Relaxed surfaces of YCuAl2 (R-3m)

Miller indices refer to the conventional cell with roughly a = 5.4 Å, c = 25.4 Å. A slab's termination, or an adsorbate's site, needn't be the most stable one. Unless it was free, the lattice is the bulk crystal's, which may come from another functional.

A (01-12) slab (12 Al, 6 Cu and 6 Y atoms), relaxed in RPBE:
24
Lattice="5.526 0 0 0 9.0513 0 0 0 22.8167" pbc="T T F"
Al 1.383 1.019 7.728
Al 4.143 1.019 7.728
Y 2.763 3.945 7.778
Cu 0 7.937 7.964
Al 0 5.49 8.335
Cu 0 2.847 9.063
Y 2.763 7.325 9.35
Al 0 0.251 10.026
Y 2.763 1.681 10.424
Al 1.395 4.579 10.552
Al 4.131 4.579 10.552
Cu 0 6.774 10.68
Cu 2.763 6.268 12.137
Al 1.368 8.463 12.265
Al 4.158 8.463 12.265
Y 0 2.31 12.393
Al 2.763 3.74 12.791
Y 0 5.717 13.467
Cu 2.763 1.144 13.754
Al 2.763 7.552 14.481
Cu 2.763 5.105 14.853
Y 0 0.046 15.038
Al 1.38 2.972 15.089
Al 4.146 2.972 15.089

A (01-12) slab with C added as an adsorbate (12 Al, 1 C, 6 Cu and 6 Y atoms), relaxed in RPBE with the first 12 atoms held:
25
Lattice="5.526 0 0 0 9.0513 0 0 0 22.8167" pbc="T T F"
Al 1.383 1.019 6.478
Al 4.143 1.019 6.478
Y 2.763 3.945 6.528
Cu 0 7.937 6.714
Al 0 5.49 7.085
Cu 0 2.847 7.813
Y 2.763 7.325 8.1
Al 0 0.251 8.776
Y 2.763 1.681 9.174
Al 1.395 4.579 9.302
Al 4.131 4.579 9.302
Cu 0 6.774 9.43
Cu 2.763 6.278 10.892
Al 1.359 8.453 10.973
Al 4.167 8.453 10.973
Y 0 2.287 11.322
Al 2.763 3.755 11.535
Y 5.525 5.76 12.178
Cu 2.764 1.172 12.334
Al 2.763 7.659 13.189
Cu 2.761 5.268 13.554
C 5.524 1.976 13.826
Y 0 8.863 13.927
Al 1.455 3.232 13.964
Al 4.076 3.242 13.967

A (01-12) slab with C added as an adsorbate (12 Al, 1 C, 6 Cu and 6 Y atoms), relaxed in RPBE with the first 12 atoms held:
25
Lattice="5.526 0 0 0 9.0513 0 0 0 22.8167" pbc="T T F"
Al 1.383 1.019 6.478
Al 4.143 1.019 6.478
Y 2.763 3.945 6.528
Cu 0 7.937 6.714
Al 0 5.49 7.085
Cu 0 2.847 7.813
Y 2.763 7.325 8.1
Al 0 0.251 8.776
Y 2.763 1.681 9.174
Al 1.395 4.579 9.302
Al 4.131 4.579 9.302
Cu 0 6.774 9.43
Cu 2.781 6.271 10.873
Al 1.357 8.461 10.973
Al 4.155 8.475 10.963
Y 0.034 2.265 11.206
Al 2.816 3.757 11.566
Y 0.084 5.677 12.281
Cu 2.799 1.154 12.475
Al 2.618 7.665 13.237
Cu 3.097 5.213 13.686
Al 1.519 3.032 13.834
C 4.308 6.852 13.839
Al 4.231 2.978 13.851
Y 5.331 8.883 13.854
